Relaxed structures: P4/mbm Nb3Si2(100) on Im-3m W(110)

3 cells of Nb3Si2(100) on 10 of W(110), with [011] along [1-12]; the film is strained by +2.4% and −2.3% in the plane and +0.2% along its normal. The learned potential PET-MAD placed the film on the substrate, for up to three pairs of terminations. DFT then relaxed up to 6 Å on each side of the interface, with the rest of the substrate held and the rest of the film rigid, and the same atoms of each slab alone.

The interface (36 Nb, 24 Si and 60 W atoms), relaxed in r2SCAN+rVV10:
120
Lattice="0 7.7376 0 -9.1188 2.5792 0 0 0 38.4" pbc="T T F"
W -4.559 1.292 6.659
W -1.823 1.292 6.659
W -8.206 3.872 6.659
W -5.47 3.872 6.659
W -2.735 3.872 6.659
W 0.001 3.872 6.659
W -6.382 6.451 6.659
W -3.647 6.451 6.659
W -0.911 6.451 6.659
W -7.294 9.03 6.659
W -9.118 2.58 8.81
W -6.382 2.58 8.81
W -3.646 2.58 8.81
W -0.911 2.58 8.81
W -7.294 5.16 8.81
W -4.558 5.16 8.81
W -1.822 5.16 8.81
W -8.206 7.739 8.81
W -5.47 7.739 8.81
W -2.734 7.739 8.81
W -4.559 1.29 11.038
W -1.824 1.29 11.038
W -8.207 3.869 11.038
W -5.471 3.869 11.038
W -2.736 3.869 11.038
W 0 3.869 11.038
W -6.383 6.448 11.038
W -3.647 6.448 11.038
W -0.912 6.448 11.038
W -7.295 9.027 11.038
W -6.374 2.579 13.278
W -3.643 2.581 13.271
W -0.901 2.586 13.261
W -7.288 5.162 13.266
W -4.561 5.158 13.272
W -1.821 5.165 13.267
W -5.467 7.744 13.275
W -2.733 7.736 13.271
W -8.2 7.755 13.271
W -9.115 10.311 13.276
W -9.109 6.501 15.449
W -4.555 1.297 15.526
W -1.817 1.284 15.451
W -8.183 3.837 15.485
W -5.468 3.853 15.493
W -2.731 3.903 15.493
W -3.633 6.439 15.5
W -6.379 6.477 15.486
W -0.886 6.459 15.571
W -7.287 9.049 15.572
W -0.851 2.62 17.453
W -7.296 5.147 17.593
W -3.586 2.624 17.724
W -4.58 5.127 17.678
W -5.457 7.737 17.746
W -2.695 7.78 17.671
W -9.093 2.61 17.93
W -6.309 2.602 17.869
W -1.815 5.136 17.885
W -8.242 7.766 17.85
Si -3.822 6.275 19.651
Si -7.643 4.016 19.834
Nb -1.26 2.535 19.892
Nb -6.876 6.58 19.868
Si -1.713 7.579 19.968
Nb -4.21 8.787 19.96
Nb -3.751 3.808 20.529
Nb -0.51 5.307 20.599
Nb -6.811 9.429 20.585
Si -8.529 5.661 21.617
Si -2.481 1.42 21.756
Si -5.433 7.372 21.755
Nb -0.037 0.422 21.948
Nb -6.125 4.719 22.091
Nb -3.043 6.514 22.119
Nb -1.523 3.453 23.037
Nb -7.613 7.693 23.038
Nb -4.599 1.717 23.081
Si -7.011 2.584 23.248
Si -3.928 4.33 23.229
Si -0.875 6.052 23.269
Nb -8.135 4.864 24.14
Nb -2.041 0.582 24.181
Nb -5.096 6.574 24.2
Si -3.205 2.818 25.021
Si -0.166 4.537 25.021
Si -6.245 8.836 25.021
Nb -5.628 3.766 25.324
Nb -2.588 5.485 25.324
Nb -8.667 9.784 25.324
Nb -1.069 2.475 26.377
Nb -7.148 6.773 26.377
Nb -4.109 8.493 26.377
Si -7.765 4.107 26.68
Si -4.725 5.826 26.68
Si -1.686 7.546 26.68
Nb -3.574 3.583 27.515
Nb -0.535 5.303 27.515
Nb -6.614 9.602 27.515
Si -2.418 1.328 28.388
Si -8.498 5.627 28.388
Si -5.458 7.346 28.388
Nb -0.011 0.398 28.651
Nb -6.09 4.697 28.651
Nb -3.05 6.416 28.651
Nb -4.58 1.74 29.661
Nb -1.54 3.459 29.661
Nb -7.62 7.758 29.661
Si -7.006 2.643 30
Si -3.967 4.363 30
Si -0.927 6.082 30
Nb -8.167 4.88 30.898
Nb -5.127 6.599 30.898
Nb -2.087 8.318 30.898
Si -3.177 2.898 31.754
Nb -5.689 3.85 31.803
Si -0.138 4.618 31.754
Nb -2.649 5.57 31.803
Si -6.217 8.916 31.754
Nb -8.729 9.868 31.803

The strained slab of P4/mbm Nb3Si2(100) alone (36 Nb and 24 Si atoms), relaxed in r2SCAN+rVV10:
60
Lattice="0 7.7376 0 -9.1188 2.5792 0 0 0 25.6" pbc="T T F"
Nb -1.093 2.636 6.835
Si -7.684 4.215 6.849
Si -4.644 5.935 6.849
Nb -7.172 6.934 6.835
Si -1.605 7.654 6.849
Nb -4.132 8.654 6.835
Nb -6.591 1.917 7.71
Nb -3.551 3.637 7.71
Nb -0.512 5.356 7.71
Si -2.389 1.403 8.605
Si -8.468 5.701 8.605
Si -5.429 7.421 8.605
Nb -9.084 3.086 8.983
Nb -6.044 4.805 8.983
Nb -3.004 6.524 8.983
Nb -4.516 1.743 9.983
Nb -1.477 3.463 9.983
Nb -7.556 7.761 9.983
Si -6.922 2.667 10.238
Si -3.883 4.386 10.238
Si -0.843 6.106 10.238
Nb -1.996 0.625 11.116
Nb -8.075 4.924 11.116
Nb -5.035 6.643 11.116
Si -3.148 2.866 11.972
Si -0.108 4.586 11.972
Si -6.188 8.884 11.972
Nb -5.57 3.814 12.275
Nb -2.53 5.534 12.275
Nb -8.61 9.832 12.275
Nb -1.012 2.523 13.328
Nb -7.091 6.822 13.328
Nb -4.051 8.541 13.328
Si -7.707 4.155 13.631
Si -4.668 5.875 13.631
Si -1.628 7.594 13.631
Nb -6.557 1.912 14.466
Nb -3.517 3.632 14.466
Nb -0.477 5.351 14.466
Si -2.361 1.376 15.339
Si -8.44 5.675 15.339
Si -5.401 7.394 15.339
Nb -9.072 3.025 15.602
Nb -6.033 4.745 15.602
Nb -2.993 6.464 15.602
Nb -4.523 1.788 16.612
Nb -1.483 3.508 16.612
Nb -7.562 7.806 16.612
Si -6.949 2.692 16.951
Si -3.909 4.411 16.951
Si -0.87 6.131 16.951
Nb -2.03 0.629 17.849
Nb -8.109 4.928 17.849
Nb -5.07 6.647 17.849
Si -3.12 2.947 18.705
Si -0.08 4.666 18.705
Si -6.16 8.965 18.705
Nb -5.632 3.899 18.754
Nb -2.592 5.618 18.754
Nb -8.671 9.917 18.754

The interface (36 Nb, 24 Si and 60 W atoms), relaxed in r2SCAN+rVV10:
120
Lattice="0 7.7376 0 -9.1188 2.5792 0 0 0 40.32" pbc="T T F"
W -4.559 1.292 7.446
W -1.823 1.292 7.446
W -8.206 3.872 7.446
W -5.47 3.872 7.446
W -2.735 3.872 7.446
W 0.001 3.872 7.446
W -6.382 6.451 7.446
W -3.647 6.451 7.446
W -0.911 6.451 7.446
W -7.294 9.03 7.446
W -9.118 2.58 9.597
W -6.382 2.58 9.597
W -3.646 2.58 9.597
W -0.911 2.58 9.597
W -7.294 5.16 9.597
W -4.558 5.16 9.597
W -1.822 5.16 9.597
W -8.206 7.739 9.597
W -5.47 7.739 9.597
W -2.734 7.739 9.597
W -4.559 1.29 11.825
W -1.824 1.29 11.825
W -8.207 3.869 11.825
W -5.471 3.869 11.825
W -2.736 3.869 11.825
W 0 3.869 11.825
W -6.383 6.448 11.825
W -3.647 6.448 11.825
W -0.912 6.448 11.825
W -7.295 9.027 11.825
W -3.651 2.588 14.041
W -2.737 7.73 14.046
W -6.391 2.584 14.075
W -0.902 2.582 14.055
W -7.296 5.15 14.06
W -4.564 5.16 14.056
W -1.816 5.159 14.053
W -8.201 7.743 14.064
W -5.475 7.738 14.052
W -9.116 10.31 14.058
W -4.558 1.316 16.238
W -1.824 1.274 16.214
W -8.199 3.84 16.339
W -5.476 3.872 16.323
W -2.746 3.896 16.289
W -0.003 3.872 16.277
W -6.388 6.428 16.28
W -3.631 6.423 16.271
W -0.896 6.431 16.321
W -7.313 9.046 16.32
W -1.024 2.505 18.32
W -5.401 7.798 18.33
W -2.673 7.722 18.406
W -3.691 2.651 18.455
W -7.252 5.147 18.506
W -8.251 7.668 18.532
W -4.515 5.221 18.613
W -6.374 2.534 18.73
W -1.805 5.128 18.677
W -0.015 7.691 18.68
Nb -0.037 3.053 20.476
Nb -6.46 7.081 20.51
Nb -3.901 8.741 20.455
Si -2.371 6.58 20.81
Si -8.155 3.208 20.931
Si -5.521 4.611 20.874
Nb -2.916 3.938 21.275
Nb -9.04 8.373 21.427
Nb -5.976 2.176 21.784
Nb -1.354 0.925 22.48
Nb -7.453 5.214 22.64
Nb -4.447 6.902 22.555
Si -0.825 3.639 22.817
Si -3.735 1.917 22.864
Si -6.941 7.863 22.907
Nb -4.942 4.139 23.62
Nb -1.945 5.861 23.56
Nb -8.023 2.417 23.652
Si -0.054 2.063 24.518
Si -3.053 8.07 24.5
Si -6.104 6.355 24.559
Nb -2.458 3.009 24.846
Nb -8.554 7.287 24.863
Nb -5.484 8.996 24.878
Nb -7.021 4.307 25.879
Nb -3.982 6.027 25.879
Nb -0.942 7.746 25.879
Si -4.598 3.36 26.183
Si -1.559 5.079 26.183
Si -7.638 9.378 26.183
Nb -3.448 1.125 27.035
Nb -0.408 2.845 27.035
Nb -6.488 7.144 27.035
Si -8.379 3.19 27.889
Si -5.339 4.909 27.889
Si -2.3 6.629 27.889
Nb -5.953 2.232 28.172
Nb -2.913 3.951 28.172
Nb -8.992 8.25 28.172
Nb -1.408 0.972 29.196
Nb -7.488 5.271 29.196
Nb -4.448 6.99 29.196
Si -3.822 1.88 29.559
Si -0.783 3.599 29.559
Si -6.862 7.898 29.559
Nb -8.011 2.42 30.37
Nb -4.971 4.139 30.37
Nb -1.931 5.859 30.37
Si -0.058 2.102 31.331
Si -6.137 6.401 31.331
Si -3.097 8.12 31.331
Nb -2.477 3.048 31.489
Nb -8.556 7.346 31.489
Nb -5.516 9.066 31.489
Nb -6.93 4.129 32.374
Nb -3.89 5.848 32.374
Nb -0.851 7.568 32.374
Si -4.574 3.375 32.938
Si -1.534 5.095 32.938
Si -7.613 9.393 32.938

The strained slab of P4/mbm Nb3Si2(100) alone (36 Nb and 24 Si atoms), relaxed in r2SCAN+rVV10:
60
Lattice="0 7.7376 0 -9.1188 2.5792 0 0 0 25.6" pbc="T T F"
Nb -3.454 1.187 6.552
Nb -0.417 2.906 6.553
Nb -6.489 7.208 6.552
Si -8.388 3.17 7.037
Si -5.349 4.89 7.037
Si -2.309 6.609 7.037
Nb -5.998 2.285 7.718
Nb -2.958 4.004 7.718
Nb -9.037 8.302 7.717
Nb -1.438 1.024 8.478
Nb -7.518 5.323 8.478
Nb -4.478 7.042 8.478
Si -3.849 1.923 8.938
Si -0.809 3.643 8.938
Si -6.889 7.941 8.938
Nb -8.018 2.432 9.698
Nb -4.979 4.152 9.698
Nb -1.939 5.871 9.698
Si -0.028 2.062 10.562
Si -6.107 6.361 10.562
Si -3.067 8.08 10.562
Nb -2.447 2.98 10.924
Nb -8.526 7.278 10.924
Nb -5.487 8.998 10.923
Nb -7.016 4.3 11.93
Nb -3.976 6.019 11.93
Nb -0.937 7.738 11.93
Si -4.593 3.352 12.233
Si -1.553 5.072 12.233
Si -7.632 9.37 12.233
Nb -3.442 1.118 13.085
Nb -0.403 2.837 13.085
Nb -6.482 7.136 13.085
Si -8.373 3.182 13.94
Si -5.333 4.902 13.94
Si -2.294 6.621 13.94
Nb -5.947 2.224 14.222
Nb -2.907 3.944 14.222
Nb -8.986 8.242 14.222
Nb -1.403 0.965 15.246
Nb -7.482 5.263 15.246
Nb -4.442 6.983 15.246
Si -3.817 1.872 15.609
Si -0.777 3.592 15.609
Si -6.856 7.89 15.609
Nb -8.005 2.412 16.42
Nb -4.965 4.131 16.42
Nb -1.926 5.851 16.42
Si -0.052 2.095 17.381
Si -6.131 6.393 17.381
Si -3.091 8.113 17.381
Nb -2.471 3.04 17.539
Nb -8.55 7.339 17.539
Nb -5.511 9.058 17.539
Nb -6.924 4.121 18.424
Nb -3.885 5.841 18.424
Nb -0.845 7.56 18.424
Si -4.568 3.368 18.989
Si -1.528 5.087 18.989
Si -7.607 9.386 18.989

The interface (36 Nb, 24 Si and 60 W atoms), relaxed in r2SCAN+rVV10:
120
Lattice="0 7.7376 0 -9.1188 2.5792 0 0 0 38.4" pbc="T T F"
W -4.559 1.292 6.591
W -1.823 1.292 6.591
W -8.206 3.872 6.591
W -5.47 3.872 6.591
W -2.735 3.872 6.591
W 0.001 3.872 6.591
W -6.382 6.451 6.591
W -3.647 6.451 6.591
W -0.911 6.451 6.591
W -7.294 9.03 6.591
W -9.118 2.58 8.742
W -6.382 2.58 8.742
W -3.646 2.58 8.742
W -0.911 2.58 8.742
W -7.294 5.16 8.742
W -4.558 5.16 8.742
W -1.822 5.16 8.742
W -8.206 7.739 8.742
W -5.47 7.739 8.742
W -2.734 7.739 8.742
W -4.559 1.29 10.97
W -1.824 1.29 10.97
W -8.207 3.869 10.97
W -5.471 3.869 10.97
W -2.736 3.869 10.97
W 0 3.869 10.97
W -6.383 6.448 10.97
W -3.647 6.448 10.97
W -0.912 6.448 10.97
W -7.295 9.027 10.97
W -9.117 2.58 13.204
W -6.378 2.576 13.196
W -3.648 2.58 13.203
W -0.913 2.577 13.2
W -7.298 5.164 13.207
W -4.564 5.166 13.203
W -1.829 5.165 13.203
W -8.211 7.736 13.197
W -5.468 7.734 13.205
W -2.734 7.742 13.202
W -8.195 3.876 15.436
W -5.477 3.889 15.413
W -2.739 3.877 15.397
W -0.013 3.861 15.442
W -0.915 6.463 15.425
W -7.296 8.996 15.398
W -4.54 8.999 15.441
W -1.812 1.279 15.452
W -6.418 6.455 15.47
W -3.659 6.485 15.464
W -6.309 2.474 17.487
W -0.905 2.527 17.631
W -3.579 2.627 17.611
W -4.689 5.203 17.589
W -1.915 5.2 17.608
W -8.297 7.684 17.617
W -9.027 2.612 17.65
W -5.459 7.751 17.776
W -2.697 7.806 17.781
W -7.346 5.172 17.86
Si -0.818 6.468 19.509
Si -6.908 3.246 19.632
Si -3.595 4.49 19.604
Nb -4.564 2.072 19.991
Nb -1.149 3.884 19.985
Nb -7.461 8.381 19.997
Nb -9.021 3.495 20.914
Nb -5.819 5.145 20.929
Nb -2.922 6.836 20.916
Si -2.284 1.742 21.101
Si -5.312 7.696 21.14
Si -8.177 6.093 21.189
Nb -0.37 5.744 22.042
Nb -6.468 2.284 22.07
Nb -3.38 3.971 22.078
Si -7.572 4.533 22.883
Si -4.522 6.244 22.904
Si -1.516 7.982 22.865
Nb -3.927 1.152 23.235
Nb -0.88 2.896 23.227
Nb -6.941 7.183 23.26
Nb -8.492 2.462 24.265
Nb -5.446 4.176 24.263
Nb -2.395 5.898 24.269
Si -3.017 3.233 24.563
Si -9.095 7.542 24.557
Si -6.059 9.263 24.566
Nb -1.875 0.997 25.415
Nb -7.954 5.295 25.415
Nb -4.914 7.015 25.415
Si -6.805 3.061 26.27
Si -3.766 4.781 26.27
Si -0.726 6.5 26.27
Nb -4.383 2.114 26.571
Nb -1.343 3.834 26.571
Nb -7.423 8.132 26.571
Nb -8.954 3.434 27.571
Nb -5.915 5.153 27.571
Nb -2.875 6.873 27.571
Si -2.253 1.778 27.925
Si -8.333 6.077 27.925
Si -5.293 7.796 27.925
Nb -6.422 2.271 28.79
Nb -3.382 3.991 28.79
Nb -0.343 5.71 28.79
Si -7.563 4.502 29.532
Si -4.523 6.222 29.532
Si -1.484 7.941 29.532
Nb -3.901 1.146 30.005
Nb -0.861 2.865 30.005
Nb -6.94 7.164 30.005
Nb -8.463 2.44 30.801
Nb -5.424 4.159 30.801
Nb -2.384 5.879 30.801
Si -3.027 3.296 31.452
Si -9.106 7.594 31.452
Si -6.066 9.314 31.452
Nb -1.886 0.95 31.886
Nb -7.965 5.248 31.886
Nb -4.925 6.968 31.886

The strained slab of P4/mbm Nb3Si2(100) alone (36 Nb and 24 Si atoms), relaxed in r2SCAN+rVV10:
60
Lattice="0 7.7376 0 -9.1188 2.5792 0 0 0 25.6" pbc="T T F"
Si -6.851 3.063 6.599
Si -3.812 4.782 6.599
Si -0.772 6.502 6.599
Nb -4.507 2.325 7.175
Nb -1.468 4.044 7.175
Nb -7.547 8.343 7.175
Si -2.25 1.755 8.146
Nb -8.95 3.421 8.06
Nb -5.911 5.14 8.06
Si -8.329 6.054 8.145
Nb -2.871 6.86 8.06
Si -5.289 7.774 8.146
Nb -6.456 2.317 9.17
Nb -3.416 4.036 9.17
Nb -0.376 5.756 9.17
Si -7.608 4.58 9.97
Si -4.569 6.3 9.971
Si -1.529 8.019 9.97
Nb -3.942 1.176 10.338
Nb -0.903 2.895 10.338
Nb -6.982 7.194 10.338
Nb -8.517 2.496 11.371
Nb -5.478 4.216 11.371
Nb -2.438 5.935 11.371
Si -3.047 3.265 11.66
Si -0.007 4.985 11.66
Si -6.086 9.283 11.66
Nb -1.905 1.027 12.511
Nb -7.984 5.326 12.511
Nb -4.944 7.045 12.511
Si -6.835 3.092 13.365
Si -3.796 4.811 13.365
Si -0.756 6.531 13.365
Nb -4.413 2.145 13.667
Nb -1.373 3.864 13.667
Nb -7.453 8.163 13.667
Nb -8.985 3.464 14.666
Nb -5.945 5.184 14.666
Nb -2.905 6.903 14.666
Si -2.284 1.809 15.021
Si -8.363 6.107 15.021
Si -5.323 7.827 15.021
Nb -6.452 2.302 15.886
Nb -3.412 4.021 15.886
Nb -0.373 5.741 15.886
Si -7.593 4.533 16.628
Si -4.553 6.252 16.628
Si -1.514 7.972 16.628
Nb -3.931 1.176 17.101
Nb -0.891 2.896 17.101
Nb -6.97 7.195 17.101
Nb -8.493 2.47 17.897
Nb -5.454 4.19 17.897
Nb -2.414 5.909 17.897
Si -3.057 3.326 18.548
Si -0.017 5.046 18.548
Si -6.096 9.344 18.548
Nb -1.916 0.98 18.981
Nb -7.995 5.279 18.981
Nb -4.955 6.998 18.981
